Relaxed structures: Fm-3m Ag(111) on P-6m2 WN(0001)

1 cell of Ag(111) on 1 of WN(0001), with [1-10] along [11-20]; the film is strained by −1.5% and −1.5% in the plane and +1.3% along its normal. The learned potential PET-MAD placed the film on the substrate, for up to three pairs of terminations. DFT then relaxed up to 6 Å on each side of the interface, with the rest of the substrate held and the rest of the film rigid, and the same atoms of each slab alone.

The interface (Ag5N4W4), relaxed in r2SCAN+rVV10:
13
Lattice="2.8449 0 0 -1.4224 2.4637 0 0 0 35.84" pbc="T T F"
N 0.006 1.647 7.072
W 0.005 0.004 8.201
N 0.002 1.645 9.739
W 0.001 0.002 11.109
N 0 1.644 12.553
W -1.419 2.463 13.988
N 0.002 1.641 15.392
W -1.416 2.459 16.835
Ag 1.406 0.828 19.245
Ag 2.824 0.002 21.628
Ag -0.023 1.639 24.006
Ag 1.401 0.813 26.384
Ag 1.401 2.459 28.776

The strained slab of Fm-3m Ag(111) alone (Ag5), relaxed in r2SCAN+rVV10:
5
Lattice="2.8449 0 0 -1.4224 2.4637 0 0 0 23.04" pbc="T T F"
Ag 1.405 0.78 6.748
Ag 1.413 2.428 9.146
Ag -0.007 1.616 11.521
Ag 1.416 0.79 13.9
Ag 1.416 2.435 16.292

The interface (Ag5N4W4), relaxed in r2SCAN+rVV10:
13
Lattice="2.8449 0 0 -1.4224 2.4637 0 0 0 34.56" pbc="T T F"
W 0.007 0.006 6.541
N 0.008 1.647 7.968
W 0.009 0.005 9.344
N 0.003 1.644 10.792
W 0.005 0 12.221
N 0.011 1.639 13.634
W -1.412 2.461 15.084
N 0.011 1.64 16.289
Ag 0.002 1.653 18.502
Ag 0.001 0.018 20.847
Ag 1.438 0.831 23.225
Ag 0.02 1.651 25.603
Ag 0.017 0.01 27.995
